Relaxed surfaces of TaNi12In6Te12 (P21/m)

Miller indices refer to the conventional cell with roughly a = 7.8 Å, b = 15.8 Å, c = 11.7 Å, beta = 120.0°. A slab's termination, or an adsorbate's site, needn't be the most stable one. Unless it was free, the lattice is the bulk crystal's, which may come from another functional.

A (010) slab (12 In, 24 Ni, 2 Ta and 24 Te atoms), relaxed in RPBE with the first 31 atoms held:
62
Lattice="8.002 0 0 2.0018 10.3868 0 0 0 29.8702" pbc="T T F"
Ni 4.034 6.943 11.433
Ni 7.986 6.917 11.449
Ni 6.012 10.372 11.419
Ni 0.006 0.006 11.52
Ni 1.992 3.488 11.481
Ni 6.022 3.482 11.459
Te 2.058 1.191 12.633
Te 5.956 1.191 12.627
Te 4.014 4.643 12.577
Te 7.999 4.615 12.61
Te 2.007 8.014 12.62
Te 6.012 8.089 12.587
Ta 0 0 14.168
Te 3.992 2.298 15.749
Te 7.997 2.373 15.716
Te 2.005 5.772 15.726
Te 4.048 9.196 15.709
Te 7.946 9.196 15.702
Te 5.99 5.744 15.759
Ni 9.998 10.381 16.816
Ni 3.992 0.015 16.917
Ni 5.97 3.444 16.903
Ni 2.018 3.47 16.886
Ni 3.982 6.905 16.877
Ni 8.012 6.899 16.855
In 6.024 1.13 18.294
In 1.967 1.158 18.294
In 3.995 4.619 18.294
In 7.991 4.634 18.294
In 6.006 8.013 18.294
In 1.988 8.087 18.294
Te 2.009 1.139 7.463
Te 6.008 1.165 7.47
Te 4.005 4.618 7.494
Te 8.013 4.639 7.465
Te 2.01 8.092 7.487
Te 6.008 8.095 7.499
Ni 4.013 0.015 8.625
Ni 8.004 0.016 8.616
Ni 1.985 3.448 8.556
Ni 6.032 3.481 8.58
Ni 4.004 6.927 8.602
Ni 8.015 6.941 8.613
In 8.012 2.305 10.023
In 4.005 2.353 9.968
In 2.01 5.748 10.001
In 6.008 5.771 10.017
In 8.031 9.244 10.03
In 3.989 9.253 10.012
Ni 2.014 3.475 19.705
Ni 5.974 3.456 19.686
Ni 3.982 6.896 19.71
Ni 8.015 6.905 19.738
Ni 5.997 10.365 19.662
Ni 9.999 10.372 19.72
Te 3.993 2.285 20.772
Te 5.992 5.747 20.828
Te 2.004 5.758 20.84
Te 7.994 2.427 20.996
Te 4.076 9.174 21.018
Te 7.919 9.177 21.034
Ta 8.004 0.024 22.097

A (010) slab with C added as an adsorbate (1 C, 12 In, 24 Ni, 2 Ta and 24 Te atoms), relaxed in RPBE with the first 49 atoms held:
63
Lattice="8.002 0 0 2.0018 10.3868 0 0 0 29.8702" pbc="T T F"
Te 2.009 1.139 6.213
Te 6.008 1.165 6.22
Te 4.005 4.618 6.244
Te 8.013 4.639 6.215
Te 2.01 8.092 6.237
Te 6.008 8.095 6.249
Ni 1.985 3.448 7.306
Ni 6.032 3.481 7.33
Ni 4.013 0.015 7.375
Ni 8.004 0.016 7.366
Ni 4.004 6.927 7.352
Ni 8.015 6.941 7.363
In 4.005 2.353 8.718
In 8.012 2.305 8.773
In 2.01 5.748 8.751
In 6.008 5.771 8.767
In 8.031 9.244 8.78
In 3.989 9.253 8.762
Ni 1.992 3.488 10.231
Ni 6.022 3.482 10.209
Ni 4.034 6.943 10.183
Ni 7.986 6.917 10.199
Ni 6.012 10.372 10.169
Ni 0.006 0.006 10.27
Te 4.014 4.643 11.327
Te 6.012 8.089 11.337
Te 2.058 1.191 11.383
Te 5.956 1.191 11.377
Te 7.999 4.615 11.36
Te 2.007 8.014 11.37
Ta 0 0 12.918
Te 3.992 2.298 14.499
Te 7.997 2.373 14.466
Te 5.99 5.744 14.509
Te 2.005 5.772 14.476
Te 4.048 9.196 14.459
Te 7.946 9.196 14.452
Ni 2.018 3.47 15.636
Ni 3.982 6.905 15.627
Ni 8.012 6.899 15.605
Ni 9.998 10.381 15.566
Ni 3.992 0.015 15.667
Ni 5.97 3.444 15.653
In 6.024 1.13 17.044
In 1.967 1.158 17.044
In 3.995 4.619 17.044
In 7.991 4.634 17.044
In 6.006 8.013 17.044
In 1.988 8.087 17.044
Ni 6.006 3.541 18.326
Ni 3.928 6.82 18.448
Ni 0.024 0.004 18.46
Ni 1.994 3.498 18.493
Ni 6.043 10.361 18.464
Ni 7.999 6.911 18.561
Te 4.061 9.085 19.542
Te 7.883 2.435 19.551
Te 5.965 5.736 19.605
Te 1.978 5.769 19.684
Te 8.04 9.234 19.731
Te 3.603 2.062 19.965
Ta 0.405 0.231 21.036
C 2.033 1.16 21.07

A (010) slab with C added as an adsorbate (1 C, 12 In, 24 Ni, 2 Ta and 24 Te atoms), relaxed in RPBE with the first 49 atoms held:
63
Lattice="8.002 0 0 2.0018 10.3868 0 0 0 29.8702" pbc="T T F"
Te 2.009 1.139 6.213
Te 6.008 1.165 6.22
Te 4.005 4.618 6.244
Te 8.013 4.639 6.215
Te 2.01 8.092 6.237
Te 6.008 8.095 6.249
Ni 1.985 3.448 7.306
Ni 6.032 3.481 7.33
Ni 4.013 0.015 7.375
Ni 8.004 0.016 7.366
Ni 4.004 6.927 7.352
Ni 8.015 6.941 7.363
In 4.005 2.353 8.718
In 8.012 2.305 8.773
In 2.01 5.748 8.751
In 6.008 5.771 8.767
In 8.031 9.244 8.78
In 3.989 9.253 8.762
Ni 1.992 3.488 10.231
Ni 6.022 3.482 10.209
Ni 4.034 6.943 10.183
Ni 7.986 6.917 10.199
Ni 6.012 10.372 10.169
Ni 0.006 0.006 10.27
Te 4.014 4.643 11.327
Te 6.012 8.089 11.337
Te 2.058 1.191 11.383
Te 5.956 1.191 11.377
Te 7.999 4.615 11.36
Te 2.007 8.014 11.37
Ta 0 0 12.918
Te 3.992 2.298 14.499
Te 7.997 2.373 14.466
Te 5.99 5.744 14.509
Te 2.005 5.772 14.476
Te 4.048 9.196 14.459
Te 7.946 9.196 14.452
Ni 2.018 3.47 15.636
Ni 3.982 6.905 15.627
Ni 8.012 6.899 15.605
Ni 9.998 10.381 15.566
Ni 3.992 0.015 15.667
Ni 5.97 3.444 15.653
In 6.024 1.13 17.044
In 1.967 1.158 17.044
In 3.995 4.619 17.044
In 7.991 4.634 17.044
In 6.006 8.013 17.044
In 1.988 8.087 17.044
Ni 7.982 0.056 18.251
Ni 1.881 3.351 18.44
Ni 3.968 6.847 18.421
Ni 3.99 0.01 18.484
Ni 6.076 3.488 18.496
Te 3.874 9.176 19.43
Te 3.975 2.397 19.494
Te 6 5.823 19.611
Te 7.961 2.22 19.775
Ni 7.912 7.491 19.829
Te 2.134 5.904 19.99
Ta 9.352 9.77 20.464
C 1.594 7.838 20.597
Te 6.716 9.502 20.865

A (010) slab (12 In, 24 Ni, 2 Ta and 24 Te atoms), relaxed in RPBE with the first 49 atoms held:
62
Lattice="8.002 0 0 2.0018 10.3868 0 0 0 29.8702" pbc="T T F"
Te 2.009 1.139 6.213
Te 6.008 1.165 6.22
Te 4.005 4.618 6.244
Te 8.013 4.639 6.215
Te 2.01 8.092 6.237
Te 6.008 8.095 6.249
Ni 1.985 3.448 7.306
Ni 6.032 3.481 7.33
Ni 4.013 0.015 7.375
Ni 8.004 0.016 7.366
Ni 4.004 6.927 7.352
Ni 8.015 6.941 7.363
In 4.005 2.353 8.718
In 8.012 2.305 8.773
In 2.01 5.748 8.751
In 6.008 5.771 8.767
In 8.031 9.244 8.78
In 3.989 9.253 8.762
Ni 1.992 3.488 10.231
Ni 6.022 3.482 10.209
Ni 4.034 6.943 10.183
Ni 7.986 6.917 10.199
Ni 6.012 10.372 10.169
Ni 0.006 0.006 10.27
Te 4.014 4.643 11.327
Te 6.012 8.089 11.337
Te 2.058 1.191 11.383
Te 5.956 1.191 11.377
Te 7.999 4.615 11.36
Te 2.007 8.014 11.37
Ta 0 0 12.918
Te 3.992 2.298 14.499
Te 7.997 2.373 14.466
Te 5.99 5.744 14.509
Te 2.005 5.772 14.476
Te 4.048 9.196 14.459
Te 7.946 9.196 14.452
Ni 2.018 3.47 15.636
Ni 3.982 6.905 15.627
Ni 8.012 6.899 15.605
Ni 9.998 10.381 15.566
Ni 3.992 0.015 15.667
Ni 5.97 3.444 15.653
In 6.024 1.13 17.044
In 1.967 1.158 17.044
In 3.995 4.619 17.044
In 7.991 4.634 17.044
In 6.006 8.013 17.044
In 1.988 8.087 17.044
Ni 0.028 0.02 18.41
Ni 7.987 6.859 18.449
Ni 1.93 3.47 18.485
Ni 6.035 3.479 18.466
Ni 3.892 6.991 18.634
Ni 6.038 10.346 18.572
Te 4.002 2.357 19.498
Te 7.965 2.274 19.613
Te 5.944 5.796 19.572
Ta 9.277 8.476 19.752
Te 1.941 5.756 19.861
Te 3.933 9.29 19.857
Te 7.317 9.738 20.975
